Relaxed point defects in ZrTl2O3 (Pnma)

Each is one defect in a periodic cell, named by the atoms that it adds and removes. Nearby atoms may have rearranged, and its site needn't be the most stable one. Unless it was free, the lattice is the bulk crystal's, which may come from another functional.

One interstitial Tl atom (O36Tl25Zr12, charge +2, atomic moments summing to 0.8 μB), relaxed in r2SCAN:
73
Lattice="0 0 -10.1335 0 -11.8936 0 -13.1885 0 0" pbc="T T T"
Zr -11.886 -10.903 -9.853
Zr -11.847 -6.938 -9.815
Zr -11.846 -2.974 -9.816
O -12.486 -8.926 -9.705
O -12.462 -4.956 -9.726
O -12.487 -0.988 -9.704
O -2.561 -4.959 -8.918
O -2.563 -8.88 -8.846
O -2.558 -1.042 -8.838
Tl -5 -4.953 -8.581
Tl -4.875 -8.834 -8.358
Tl -4.868 -1.083 -8.352
O -10.871 -10.902 -8.171
O -10.903 -6.943 -8.087
O -10.9 -2.968 -8.088
Tl -8.576 -10.906 -7.887
Tl -8.545 -6.89 -7.84
Tl -8.542 -3.025 -7.836
Tl -1.861 -10.903 -7.325
Tl -1.886 -6.871 -7.321
Tl -1.877 -3.052 -7.319
O -4.237 -10.903 -7.052
O -4.296 -6.953 -7.057
O -4.284 -2.958 -7.045
Tl -11.587 -8.922 -6.641
Tl -11.615 -4.957 -6.583
Tl -11.586 -0.992 -6.642
O -9.099 -8.994 -6.35
O -9.098 -0.922 -6.344
O -9.164 -4.963 -6.196
O -5.879 -8.933 -5.537
O -5.875 -0.982 -5.529
O -5.865 -4.957 -5.405
Zr -5.232 -10.902 -5.332
Zr -5.271 -6.943 -5.319
Zr -5.269 -2.972 -5.314
Zr -7.941 -8.94 -4.813
Zr -7.938 -0.975 -4.81
Zr -7.939 -4.958 -4.711
O -7.281 -10.903 -4.578
O -7.33 -6.968 -4.62
O -7.33 -2.948 -4.624
O -4.017 -10.9 -3.839
O -4.054 -6.995 -3.827
O -4.058 -2.921 -3.816
Tl -1.55 -10.906 -3.471
Tl -1.563 -6.925 -3.499
Tl -1.565 -2.99 -3.495
O -9.019 -9.016 -3.133
O -9.007 -0.901 -3.123
O -8.849 -4.957 -2.968
Tl -11.404 -8.804 -2.823
Tl -11.397 -1.11 -2.827
Tl -11.24 -4.954 -2.743
Tl -4.591 -8.897 -2.31
Tl -4.593 -1.014 -2.311
Tl -4.642 -4.962 -2.247
O -2.273 -8.925 -1.993
O -2.28 -4.96 -2.024
O -2.277 -0.991 -1.989
Tl -8.566 -10.9 -1.839
Tl -8.206 -6.975 -1.549
Tl -8.205 -2.94 -1.543
O -10.784 -10.904 -1.341
O -10.639 -6.959 -1.194
O -10.638 -2.946 -1.195
O -0.726 -6.941 -0.385
O -0.725 -2.973 -0.388
O -0.778 -10.905 -0.316
Zr -1.342 -4.957 -0.291
Zr -1.363 -8.906 -0.249
Zr -1.364 -1.009 -0.246
Tl -6.162 -10.91 -0.082

O in place of one Zr atom (O37Tl24Zr11, charge -2), loosely relaxed in r2SCAN:
72
Lattice="0 0 -10.1335 0 -11.8936 0 -13.1885 0 0" pbc="T T T"
O -10.391 -10.523 -9.864
Zr -11.976 -6.889 -9.704
Zr -11.975 -3.013 -9.719
O -12.716 -4.956 -9.458
O -12.662 -1.145 -9.503
O -12.72 -8.712 -9.416
O -2.74 -4.975 -9.155
O -2.651 -8.871 -9.098
O -2.624 -1.017 -9.086
Tl -5.078 -8.947 -8.766
Tl -5.184 -4.975 -8.787
Tl -5.063 -0.943 -8.77
O -10.516 -10.744 -8.426
O -11.007 -6.857 -7.958
O -11.025 -3.027 -7.964
Tl -8.276 -10.885 -7.696
Tl -8.709 -2.964 -7.666
Tl -8.698 -6.955 -7.627
Tl -2.014 -10.887 -7.518
Tl -2.122 -6.929 -7.526
Tl -2.122 -2.995 -7.542
O -4.512 -6.949 -7.289
O -4.513 -2.978 -7.318
O -4.409 -10.889 -7.212
Tl -11.776 -0.724 -7.084
Tl -11.801 -9.061 -6.956
Tl -11.774 -4.94 -6.494
O -9.179 -0.916 -6.183
O -9.198 -8.943 -6.082
O -9.292 -4.983 -6.021
O -5.986 -4.966 -5.579
O -5.951 -0.984 -5.556
O -5.958 -8.93 -5.518
Zr -5.345 -6.946 -5.499
Zr -5.351 -2.977 -5.531
Zr -5.295 -10.901 -5.446
Zr -7.97 -0.984 -4.682
Zr -7.97 -8.936 -4.611
Zr -7.967 -4.963 -4.631
O -7.345 -2.974 -4.622
O -7.292 -10.909 -4.516
O -7.325 -6.949 -4.533
O -4.009 -2.999 -4.151
O -3.997 -6.902 -4.127
O -4.016 -10.909 -4
Tl -1.492 -6.913 -3.605
Tl -1.502 -2.988 -3.62
Tl -1.45 -10.894 -3.455
O -8.822 -4.953 -2.852
O -8.778 -0.999 -2.88
O -8.831 -8.983 -2.816
Tl -11.203 -4.959 -2.643
Tl -4.513 -8.847 -2.456
Tl -4.64 -4.946 -2.544
Tl -4.511 -1.067 -2.473
O -2.212 -8.771 -2.18
O -2.337 -4.945 -2.215
O -2.209 -1.127 -2.183
Tl -11.134 -9.145 -2.136
Tl -11.092 -0.74 -2.086
Tl -7.634 -10.969 -1.526
Tl -8.191 -6.951 -1.364
Tl -8.211 -2.943 -1.356
O -10.657 -6.929 -1.022
O -10.662 -3.057 -1.034
O -0.998 -10.888 -0.731
O -0.69 -6.867 -0.689
O -0.714 -3.035 -0.645
Zr -1.421 -4.957 -0.451
Zr -1.292 -8.938 -0.369
Zr -1.284 -0.953 -0.379
O -9.662 -11.647 -0.306

O in place of one Zr atom (O37Tl24Zr11, charge -4), loosely relaxed in r2SCAN:
72
Lattice="0 0 -10.1335 0 -11.8936 0 -13.1885 0 0" pbc="T T T"
Zr -11.891 -3.025 -9.729
Zr -11.922 -6.895 -9.607
O -12.624 -1.173 -9.493
O -12.66 -4.948 -9.411
O -12.712 -8.725 -9.329
O -2.703 -8.545 -9.14
O -2.672 -4.964 -9.114
O -2.62 -1.386 -9.119
Tl -5.102 -8.857 -8.779
Tl -5.014 -1.138 -8.782
O -10.391 -11.083 -8.67
Tl -5.123 -4.971 -8.702
O -10.913 -3.046 -7.989
Tl -8.122 -11.319 -7.944
O -10.013 -9.937 -7.775
O -11.085 -6.841 -7.785
Tl -8.61 -3.138 -7.669
Tl -2.024 -10.928 -7.622
Tl -8.82 -7.434 -7.525
Tl -2.1 -6.873 -7.469
Tl -2.022 -3.079 -7.474
O -4.468 -10.904 -7.347
O -4.5 -6.909 -7.222
O -4.419 -3.06 -7.184
Tl -11.632 -0.625 -7.137
Tl -11.941 -9.011 -6.766
Tl -11.638 -4.881 -6.372
O -9.11 -1.099 -6.238
O -9.175 -4.929 -5.966
Zr -5.346 -10.893 -5.56
O -5.984 -8.914 -5.56
O -5.912 -1.009 -5.568
O -9.513 -8.575 -5.458
Zr -5.286 -6.977 -5.402
O -5.868 -4.974 -5.433
Zr -5.271 -2.975 -5.402
Zr -7.953 -1.008 -4.705
O -7.357 -10.916 -4.634
Zr -7.885 -4.972 -4.55
O -7.24 -2.98 -4.508
Zr -7.952 -8.9 -4.421
O -7.194 -6.938 -4.378
O -4.019 -10.886 -4.176
O -3.908 -7.042 -4.053
O -3.953 -2.919 -3.994
Tl -0.812 -10.875 -3.568
Tl -1.342 -6.929 -3.589
Tl -1.385 -3.035 -3.592
Tl -11.391 -1.293 -3.299
Tl -11.183 -8.646 -3.193
O -8.996 -1.136 -3.057
O -8.782 -4.949 -2.8
O -11.536 -10.943 -2.617
O -8.701 -8.889 -2.621
Tl -4.21 -9.047 -2.466
Tl -11.153 -5.029 -2.55
Tl -4.574 -4.998 -2.472
Tl -4.226 -0.847 -2.478
O -1.84 -8.936 -2.222
O -2.285 -5.001 -2.167
O -1.852 -0.969 -2.25
Tl -8.233 -2.849 -1.424
Tl -9.582 -11.029 -1.22
Tl -8.149 -6.944 -1.192
O -10.595 -3.063 -1.032
O -10.519 -6.811 -0.802
O -0.593 -6.854 -0.659
O -0.622 -3.079 -0.692
Zr -1.342 -4.969 -0.413
Zr -1.249 -8.912 -0.266
Zr -1.227 -1 -0.316
O -1.327 -10.906 -0.08

O in place of one Zr atom (O37Tl24Zr11, charge -1, atomic moments summing to 0.9 μB), loosely relaxed in r2SCAN:
72
Lattice="0 0 -10.1335 0 -11.8936 0 -13.1885 0 0" pbc="T T T"
O -10.603 -10.603 -9.794
Zr -11.969 -6.915 -9.72
Zr -11.958 -2.98 -9.739
O -12.638 -4.95 -9.54
O -12.639 -1.115 -9.484
O -12.734 -8.721 -9.371
O -2.656 -8.902 -9.067
O -2.704 -4.97 -9.149
O -2.611 -0.984 -9.065
Tl -5.072 -8.956 -8.754
Tl -5.143 -4.965 -8.789
Tl -5.041 -0.952 -8.758
O -10.64 -10.741 -8.432
O -11.029 -6.86 -7.941
O -11.039 -3.013 -7.949
Tl -8.698 -2.983 -7.67
Tl -8.291 -10.93 -7.606
Tl -8.698 -6.949 -7.643
Tl -2.02 -10.887 -7.485
Tl -2.108 -6.922 -7.523
Tl -2.093 -2.993 -7.546
O -4.496 -6.956 -7.287
O -4.48 -2.968 -7.292
O -4.409 -10.902 -7.189
Tl -11.822 -0.864 -6.976
Tl -11.883 -8.923 -6.854
Tl -11.766 -4.933 -6.48
O -9.175 -0.894 -6.165
O -9.195 -9.01 -6.121
O -9.287 -4.97 -6.039
O -5.971 -4.965 -5.559
O -5.956 -8.942 -5.523
Zr -5.334 -6.951 -5.5
Zr -5.328 -2.978 -5.51
O -5.947 -0.984 -5.531
Zr -5.267 -10.906 -5.414
Zr -7.95 -0.994 -4.672
Zr -7.96 -8.939 -4.65
O -7.343 -6.956 -4.587
Zr -7.961 -4.966 -4.645
O -7.344 -2.975 -4.621
O -7.278 -10.914 -4.494
O -4.001 -6.924 -4.112
O -4.003 -2.988 -4.115
O -3.981 -10.903 -3.98
Tl -1.486 -6.934 -3.612
Tl -1.485 -2.974 -3.624
Tl -1.447 -10.883 -3.451
O -8.844 -8.982 -2.861
O -8.812 -4.965 -2.859
O -8.797 -0.988 -2.876
Tl -11.197 -4.955 -2.63
Tl -4.598 -4.956 -2.529
Tl -11.179 -8.964 -2.438
Tl -4.509 -8.851 -2.438
Tl -4.483 -1.054 -2.442
Tl -11.142 -0.883 -2.347
O -2.219 -8.752 -2.162
O -2.284 -4.94 -2.219
O -2.182 -1.132 -2.171
Tl -7.671 -10.938 -1.629
Tl -8.172 -6.949 -1.376
Tl -8.169 -2.977 -1.372
O -10.652 -6.999 -1.058
O -10.65 -2.986 -1.078
O -0.934 -10.876 -0.729
O -0.686 -6.882 -0.652
O -0.7 -3.009 -0.604
Zr -1.383 -4.952 -0.447
Zr -1.266 -0.929 -0.355
O -9.88 -11.587 -0.264
Zr -1.297 -8.943 -0.341

O in place of one Zr atom (O37Tl24Zr11, charge -3, atomic moments summing to 0.8 μB), loosely relaxed in r2SCAN:
72
Lattice="0 0 -10.1335 0 -11.8936 0 -13.1885 0 0" pbc="T T T"
Zr -11.889 -3.011 -9.784
Zr -11.907 -6.906 -9.657
O -12.606 -1.144 -9.526
O -12.668 -8.757 -9.39
O -12.613 -4.943 -9.45
O -2.673 -8.524 -9.075
O -2.616 -1.403 -9.072
O -2.634 -4.962 -9.029
O -10.338 -11.098 -8.868
Tl -4.989 -1.158 -8.754
Tl -5.061 -8.834 -8.731
Tl -5.087 -4.988 -8.657
O -10.01 -9.944 -8.124
O -10.909 -2.995 -8.027
Tl -8.016 -11.269 -7.845
O -11.071 -6.846 -7.821
Tl -2.021 -10.935 -7.586
Tl -8.599 -3.118 -7.642
Tl -8.755 -7.141 -7.458
Tl -2.062 -6.873 -7.408
Tl -2.015 -3.076 -7.419
O -4.443 -10.911 -7.302
O -4.457 -6.902 -7.157
Tl -11.639 -0.742 -7.177
O -4.41 -3.057 -7.148
Tl -11.872 -9.013 -6.865
Tl -11.688 -4.88 -6.424
O -9.087 -1.04 -6.236
O -9.195 -4.964 -5.947
O -9.422 -8.671 -5.637
Zr -5.292 -10.897 -5.507
O -5.95 -8.925 -5.51
O -5.891 -1.005 -5.509
Zr -5.282 -6.979 -5.356
O -5.872 -4.976 -5.385
Zr -5.267 -2.978 -5.37
Zr -7.942 -0.997 -4.678
O -7.319 -10.921 -4.638
Zr -7.95 -8.928 -4.458
Zr -7.887 -4.973 -4.525
O -7.263 -2.973 -4.508
O -7.231 -6.955 -4.388
O -3.964 -10.894 -4.119
O -3.939 -7.053 -3.973
O -3.961 -2.917 -3.951
Tl -0.99 -10.89 -3.57
Tl -1.406 -6.919 -3.558
Tl -1.436 -3.05 -3.561
Tl -11.37 -1.305 -3.433
Tl -11.23 -8.669 -3.307
O -8.991 -1.053 -3.024
O -8.753 -4.938 -2.768
O -11.53 -10.973 -2.68
O -8.799 -8.979 -2.685
Tl -11.136 -5.026 -2.605
Tl -4.254 -9.05 -2.411
Tl -4.61 -4.988 -2.407
Tl -4.271 -0.866 -2.438
O -1.868 -8.947 -2.192
O -1.881 -0.956 -2.218
O -2.319 -4.996 -2.106
Tl -8.254 -2.828 -1.394
Tl -9.706 -11.037 -1.313
Tl -8.181 -7.028 -1.214
O -10.631 -3.038 -1.121
O -10.545 -6.826 -0.896
O -0.645 -3.067 -0.657
O -0.613 -6.857 -0.618
Zr -1.348 -4.966 -0.369
Zr -1.246 -0.995 -0.292
Zr -1.257 -8.913 -0.243
O -1.345 -10.906 -0.024

O in place of one Tl atom (O37Tl23Zr12, charge +1), loosely relaxed in r2SCAN:
72
Lattice="0 0 -10.1335 0 -11.8936 0 -13.1885 0 0" pbc="T T T"
Zr -11.831 -10.902 -9.904
Zr -11.834 -6.962 -9.782
Zr -11.821 -2.955 -9.788
O -12.452 -8.946 -9.717
O -12.409 -4.957 -9.705
O -12.44 -0.969 -9.721
O -2.603 -8.909 -9.043
O -2.579 -1.019 -9.019
O -2.491 -4.934 -8.911
O -10.099 -10.903 -8.705
Tl -5.062 -8.879 -8.656
Tl -5.053 -1.035 -8.656
Tl -4.96 -4.962 -8.58
O -10.951 -6.969 -7.993
O -10.949 -2.951 -8.001
O -11.197 -10.903 -7.757
Tl -8.571 -6.95 -7.765
Tl -8.571 -2.917 -7.726
Tl -2.042 -10.892 -7.441
Tl -1.942 -7.003 -7.419
Tl -1.949 -2.91 -7.413
O -4.425 -10.905 -7.236
O -4.271 -6.942 -7.134
O -4.265 -2.973 -7.127
Tl -11.48 -8.801 -6.482
Tl -11.58 -4.952 -6.489
Tl -11.536 -1.122 -6.487
O -9.111 -4.969 -6.196
O -9.238 -8.597 -6.059
O -9.297 -1.304 -5.984
O -5.861 -4.958 -5.564
Zr -5.284 -10.909 -5.46
O -5.875 -8.902 -5.525
O -5.888 -1.016 -5.532
Zr -5.21 -6.933 -5.389
Zr -5.221 -2.98 -5.387
O -7.331 -10.903 -4.699
Zr -7.898 -8.891 -4.711
Zr -7.877 -4.962 -4.698
Zr -7.911 -1.021 -4.688
O -7.201 -6.92 -4.503
O -7.215 -2.998 -4.511
O -3.984 -10.91 -4.021
O -3.961 -6.919 -3.917
O -3.974 -2.989 -3.912
Tl -1.523 -10.911 -3.619
Tl -1.518 -6.898 -3.563
Tl -1.535 -3.009 -3.551
O -8.826 -4.967 -2.96
O -8.793 -8.92 -2.946
O -8.767 -0.993 -2.906
Tl -11.122 -8.841 -2.809
Tl -11.112 -1.086 -2.814
Tl -11.169 -4.966 -2.673
Tl -4.558 -8.945 -2.392
Tl -4.57 -0.96 -2.383
Tl -4.587 -4.961 -2.32
O -2.193 -8.904 -2.125
O -2.204 -1.013 -2.109
O -2.241 -4.951 -2.019
Tl -8.09 -6.937 -1.499
Tl -8.082 -2.997 -1.481
O -10.821 -10.899 -1.44
Tl -8.272 -10.893 -1.351
O -10.564 -6.977 -1.106
O -10.552 -2.947 -1.115
O -0.72 -10.905 -0.462
Zr -1.324 -8.923 -0.358
O -0.67 -6.938 -0.413
O -0.655 -2.973 -0.424
Zr -1.316 -0.993 -0.351
Zr -1.285 -4.951 -0.298

O in place of one Tl atom (O37Tl23Zr12, charge -1), loosely relaxed in r2SCAN:
72
Lattice="0 0 -10.1335 0 -11.8936 0 -13.1885 0 0" pbc="T T T"
Zr -11.761 -10.92 -9.835
O -12.454 -0.987 -9.754
O -12.43 -8.945 -9.731
Zr -11.824 -6.951 -9.717
O -12.468 -4.963 -9.675
Zr -11.833 -2.972 -9.715
O -2.596 -8.925 -9.151
O -2.614 -4.968 -9.163
O -2.616 -1.002 -9.175
O -10.014 -11.101 -8.761
Tl -5.09 -8.887 -8.787
Tl -5.108 -1.01 -8.794
Tl -5.103 -4.954 -8.741
O -11.043 -6.936 -7.905
O -11.07 -2.977 -7.896
O -11.154 -10.919 -7.78
Tl -2.099 -10.918 -7.555
Tl -2.038 -6.944 -7.561
Tl -2.049 -2.97 -7.574
Tl -8.682 -7.023 -7.538
Tl -8.711 -2.819 -7.539
O -4.497 -10.897 -7.314
O -4.401 -6.938 -7.272
O -4.412 -2.955 -7.282
Tl -11.71 -8.871 -6.375
Tl -11.674 -4.956 -6.39
Tl -11.746 -1.046 -6.35
O -9.206 -4.946 -6.017
O -9.414 -8.578 -5.705
O -9.436 -1.294 -5.678
O -5.894 -4.948 -5.598
Zr -5.326 -10.894 -5.518
O -5.912 -8.896 -5.546
Zr -5.256 -6.929 -5.484
Zr -5.259 -2.965 -5.49
O -5.912 -0.998 -5.542
O -7.336 -10.893 -4.681
Zr -7.907 -8.883 -4.564
Zr -7.872 -4.947 -4.615
Zr -7.911 -1.01 -4.559
O -7.188 -6.905 -4.485
O -7.191 -2.989 -4.49
O -3.961 -10.893 -4.132
O -3.912 -6.92 -4.09
O -3.908 -2.978 -4.101
Tl -1.474 -10.898 -3.719
Tl -1.438 -6.94 -3.707
Tl -1.434 -2.989 -3.718
O -8.715 -4.951 -2.828
O -8.602 -8.911 -2.723
Tl -11.01 -8.808 -2.714
Tl -11.005 -1.104 -2.707
O -8.598 -0.988 -2.712
Tl -4.495 -8.921 -2.508
Tl -11.058 -4.954 -2.544
Tl -4.473 -4.948 -2.487
Tl -4.492 -0.983 -2.518
O -2.127 -8.91 -2.217
O -2.109 -4.967 -2.217
O -2.118 -1.013 -2.243
O -10.703 -10.893 -1.358
Tl -7.985 -6.903 -1.298
Tl -7.99 -3.001 -1.286
Tl -8.245 -10.897 -1.099
O -10.453 -6.904 -0.941
O -10.454 -3.02 -0.931
O -0.682 -10.911 -0.525
O -0.639 -6.949 -0.482
O -0.653 -2.983 -0.485
Zr -1.269 -8.937 -0.433
Zr -1.272 -4.966 -0.427
Zr -1.28 -0.992 -0.449

O in place of one Tl atom (O37Tl23Zr12, charge -3), relaxed in r2SCAN:
72
Lattice="0 0 -10.1335 0 -11.8936 0 -13.1885 0 0" pbc="T T T"
Zr -11.818 -10.905 -9.883
O -12.46 -8.923 -9.927
O -12.443 -1.011 -9.909
Zr -11.877 -6.95 -9.821
Zr -11.896 -3.006 -9.76
O -12.554 -4.983 -9.68
O -2.583 -8.946 -9.266
O -2.748 -5.05 -9.164
O -2.656 -0.964 -9.191
Tl -5.221 -5.077 -8.677
Tl -5.144 -0.854 -8.691
Tl -5.597 -9.115 -8.554
O -11.146 -10.903 -8.081
O -11.161 -7.004 -7.997
O -11.111 -2.941 -7.967
Tl -2.038 -10.837 -7.628
Tl -8.773 -7.217 -7.595
Tl -2.204 -7.117 -7.612
Tl -2.159 -2.973 -7.621
Tl -8.761 -2.791 -7.586
O -4.521 -2.947 -7.358
O -4.561 -7.164 -7.206
O -4.318 -10.894 -7.116
O -6.881 -9.711 -6.524
Tl -11.789 -9.05 -6.502
Tl -11.712 -5.003 -6.506
Tl -11.739 -0.816 -6.513
O -9.265 -4.902 -6.169
O -9.458 -1.173 -5.796
O -9.577 -8.653 -5.703
O -5.892 -4.934 -5.593
O -6.047 -0.965 -5.636
Zr -5.458 -10.821 -5.48
Zr -5.331 -2.927 -5.547
Zr -5.217 -6.959 -5.358
O -7.312 -6.95 -4.874
Zr -7.881 -8.981 -4.797
Zr -7.916 -4.977 -4.782
O -5.509 -8.833 -4.563
O -7.271 -3.001 -4.604
Zr -7.974 -1.02 -4.586
O -7.361 -10.988 -4.242
O -3.959 -2.907 -4.179
O -3.778 -6.49 -4.146
O -4.123 -11.123 -3.933
Tl -1.719 -10.957 -3.866
Tl -1.504 -2.971 -3.772
Tl -1.456 -6.896 -3.734
O -8.717 -5.035 -2.975
Tl -10.91 -8.885 -2.812
O -8.554 -8.839 -2.848
Tl -11.069 -5.007 -2.662
O -8.71 -1.21 -2.745
Tl -11.063 -1.057 -2.641
Tl -4.501 -4.868 -2.519
Tl -4.583 -1.069 -2.462
O -2.151 -8.945 -2.365
Tl -4.644 -9.22 -2.313
O -2.134 -4.845 -2.203
O -2.155 -1.076 -2.248
Tl -7.969 -10.892 -1.482
Tl -7.999 -6.962 -1.416
Tl -8.064 -3.109 -1.349
O -10.478 -10.92 -1.177
O -10.478 -6.853 -1.027
O -10.551 -3.125 -1.017
O -0.692 -10.923 -0.567
Zr -1.309 -8.94 -0.573
O -0.706 -6.933 -0.578
Zr -1.325 -0.993 -0.47
Zr -1.373 -4.979 -0.399
O -0.765 -2.996 -0.354

O in place of one Tl atom (O37Tl23Zr12, charge -2, atomic moments summing to 0.8 μB), relaxed in r2SCAN:
72
Lattice="0 0 -10.1335 0 -11.8936 0 -13.1885 0 0" pbc="T T T"
Zr -11.857 -10.923 -9.867
O -12.485 -8.938 -9.912
Zr -11.891 -6.959 -9.876
Zr -11.895 -3.006 -9.866
O -12.475 -1.02 -9.934
O -12.52 -4.984 -9.846
O -2.704 -5.01 -9.087
O -2.659 -0.985 -9.065
O -2.607 -8.955 -9.021
Tl -5.185 -5.041 -8.69
Tl -5.111 -0.857 -8.59
Tl -5.154 -9.005 -8.547
O -11.144 -10.934 -8.089
O -11.099 -6.955 -8.091
O -11.062 -2.991 -8.099
Tl -8.692 -2.904 -7.78
Tl -8.7 -7.112 -7.735
Tl -1.971 -10.914 -7.458
Tl -2.109 -3.001 -7.537
Tl -2.109 -6.943 -7.449
O -4.456 -7.026 -7.259
O -4.482 -2.955 -7.312
O -4.286 -10.841 -7.005
Tl -11.709 -9.025 -6.567
Tl -11.665 -4.985 -6.578
Tl -11.664 -0.911 -6.573
O -6.285 -8.963 -6.328
O -9.218 -4.927 -6.264
O -9.445 -8.643 -5.952
O -9.347 -1.289 -6.046
O -5.894 -4.996 -5.612
Zr -5.324 -7.074 -5.453
Zr -5.292 -2.981 -5.512
O -5.91 -0.964 -5.544
Zr -5.373 -10.788 -5.345
Zr -7.93 -4.959 -4.816
Zr -7.956 -1.029 -4.756
O -7.441 -10.924 -4.735
Zr -7.956 -8.91 -4.747
O -7.345 -6.915 -4.717
O -7.254 -2.999 -4.646
O -5.65 -8.899 -4.211
O -3.85 -6.699 -4.236
O -3.948 -2.997 -4.115
O -4.112 -11.118 -3.834
Tl -1.682 -10.976 -3.67
Tl -1.554 -7.003 -3.674
Tl -1.516 -3.022 -3.683
O -8.814 -4.967 -3.042
O -8.724 -8.929 -2.901
O -8.739 -1.044 -2.933
Tl -11.098 -8.942 -2.767
Tl -11.163 -4.99 -2.751
Tl -11.119 -1.012 -2.741
Tl -4.57 -5.047 -2.581
Tl -4.617 -1.178 -2.412
Tl -4.675 -9.255 -2.176
O -2.209 -4.951 -2.181
O -2.22 -1.072 -2.164
O -2.303 -8.98 -2.143
Tl -8.092 -6.931 -1.513
Tl -8.111 -3.046 -1.505
Tl -8.121 -10.927 -1.435
O -10.537 -10.931 -1.187
O -10.563 -6.923 -1.161
O -10.593 -3.04 -1.173
O -0.772 -10.925 -0.44
Zr -1.385 -8.95 -0.388
O -0.787 -6.965 -0.45
Zr -1.401 -4.989 -0.39
Zr -1.376 -1.006 -0.389
O -0.81 -3.002 -0.349

Zr in place of one O atom (O35Tl24Zr13, charge +2), loosely relaxed in r2SCAN:
72
Lattice="0 0 -10.1335 0 -11.8936 0 -13.1885 0 0" pbc="T T T"
O -0.81 -10.92 -10.128
O -12.375 -8.955 -9.877
Zr -11.774 -6.958 -9.859
Zr -11.808 -2.964 -9.859
Zr -11.949 -10.9 -9.61
O -2.716 -8.84 -9.062
O -2.638 -4.935 -9.115
O -2.789 -1.047 -9.139
Tl -5.142 -4.96 -8.755
Tl -5.227 -1.012 -8.776
Tl -5.184 -8.82 -8.742
O -10.975 -6.87 -8.078
O -11.177 -2.983 -8.041
O -11.149 -10.871 -7.87
Tl -8.756 -10.971 -7.461
Tl -2.254 -10.848 -7.473
Tl -8.631 -6.895 -7.517
Tl -2.111 -6.886 -7.465
Tl -2.225 -3.012 -7.479
Tl -8.807 -2.863 -7.458
O -4.625 -10.886 -7.312
O -4.496 -6.869 -7.208
O -4.584 -2.975 -7.243
Tl -12.696 -1.015 -7.201
Tl -11.74 -4.971 -6.468
Tl -11.685 -8.829 -6.329
O -9.262 -8.904 -5.925
O -9.307 -4.863 -5.856
O -9.301 -1.032 -5.704
Zr -5.307 -10.885 -5.469
O -5.974 -0.989 -5.468
O -5.909 -8.888 -5.441
Zr -5.281 -6.897 -5.41
O -5.94 -4.914 -5.426
Zr -5.283 -2.953 -5.406
Zr -7.882 -8.896 -4.554
O -7.272 -10.884 -4.533
O -7.292 -6.91 -4.524
Zr -7.903 -4.925 -4.522
Tl -11.538 -0.872 -4.542
Zr -7.847 -0.965 -4.444
O -7.238 -2.944 -4.298
O -3.893 -10.898 -4.138
O -3.856 -2.932 -4.094
O -3.905 -6.895 -4.034
Tl -1.467 -10.888 -3.687
Tl -1.456 -6.955 -3.682
Tl -1.437 -2.922 -3.693
Tl -11.043 -5.272 -2.798
O -8.52 -8.972 -2.67
O -8.654 -5.024 -2.685
Tl -4.471 -8.917 -2.462
Tl -4.498 -0.949 -2.484
O -8.565 -0.765 -2.525
Tl -4.43 -4.927 -2.444
Tl -10.76 -9.5 -2.275
O -2.082 -8.946 -2.093
O -2.05 -4.904 -2.14
O -2.144 -0.972 -2.11
Zr -10.401 -0.909 -1.779
Tl -7.632 -3.277 -1.27
O -10.542 -7.209 -1.223
Tl -8.032 -6.982 -1.219
Tl -7.649 -10.655 -1.017
O -10.227 -2.699 -0.984
O -12.11 -0.881 -0.527
Zr -1.274 -4.934 -0.356
Zr -1.343 -8.901 -0.285
Zr -1.387 -0.982 -0.32
O -0.696 -6.919 -0.176
O -12.22 -4.923 -0.069
O -0.679 -2.92 -0.094

Zr in place of one O atom (O35Tl24Zr13, charge +4), loosely relaxed in r2SCAN:
72
Lattice="0 0 -10.1335 0 -11.8936 0 -13.1885 0 0" pbc="T T T"
O -0.767 -10.94 -10.021
Zr -11.76 -6.934 -9.851
O -12.337 -8.937 -9.847
Zr -11.773 -2.976 -9.776
Zr -11.936 -10.861 -9.557
O -2.835 -1.043 -9.282
O -2.575 -4.917 -9.111
O -2.643 -8.837 -9.011
Tl -5.134 -8.827 -8.73
Tl -5.085 -4.946 -8.747
Tl -5.259 -1.02 -8.733
O -11.001 -6.857 -8.055
O -11.224 -2.88 -7.95
O -11.314 -11.077 -7.777
Tl -8.694 -10.825 -7.704
Tl -8.654 -3.086 -7.716
Tl -8.614 -6.898 -7.595
Tl -2.204 -10.943 -7.481
Tl -2.143 -2.92 -7.514
Tl -2.091 -6.864 -7.422
O -4.585 -10.888 -7.281
O -4.478 -6.87 -7.195
O -4.516 -2.979 -7.201
Tl -11.746 -5.022 -6.406
Tl -11.562 -1.111 -6.366
Tl -11.709 -8.76 -6.291
O -9.16 -1.045 -6.218
O -9.294 -8.92 -6.02
O -9.305 -4.878 -5.958
Zr -5.312 -10.884 -5.468
O -5.923 -8.901 -5.453
O -5.949 -0.993 -5.503
Zr -5.285 -6.908 -5.413
O -5.926 -4.917 -5.401
Zr -5.271 -2.961 -5.404
Zr -7.929 -0.981 -4.729
O -7.328 -10.911 -4.64
Zr -7.919 -8.904 -4.647
O -7.336 -6.92 -4.617
Zr -7.925 -4.933 -4.598
O -7.297 -2.924 -4.43
O -3.958 -10.865 -4.048
O -3.93 -6.918 -4
O -3.892 -2.959 -4.012
Tl -1.683 -10.661 -3.784
Tl -1.629 -3.09 -3.772
Tl -1.488 -6.961 -3.661
Tl -12.727 -0.911 -3.587
O -8.936 -0.774 -2.942
O -8.563 -8.978 -2.754
Tl -11.032 -5.298 -2.793
O -8.66 -5.005 -2.749
Tl -4.548 -8.855 -2.39
Tl -4.487 -4.995 -2.39
Tl -4.44 -0.943 -2.404
Tl -10.782 -9.4 -2.273
O -2.058 -4.816 -2.157
O -1.961 -0.944 -2.222
O -2.12 -9.03 -2.053
Zr -10.361 -0.886 -1.621
Tl -7.545 -3.277 -1.433
Tl -7.564 -10.697 -1.304
Tl -7.987 -6.973 -1.288
O -10.509 -7.195 -1.205
O -10.082 -2.593 -0.763
Zr -1.249 -4.911 -0.364
Zr -1.37 -0.978 -0.363
Zr -1.323 -8.896 -0.258
O -12.099 -0.891 -0.347
O -0.675 -6.911 -0.231
O -12.193 -4.905 -0.051
O -0.637 -2.89 -0.04
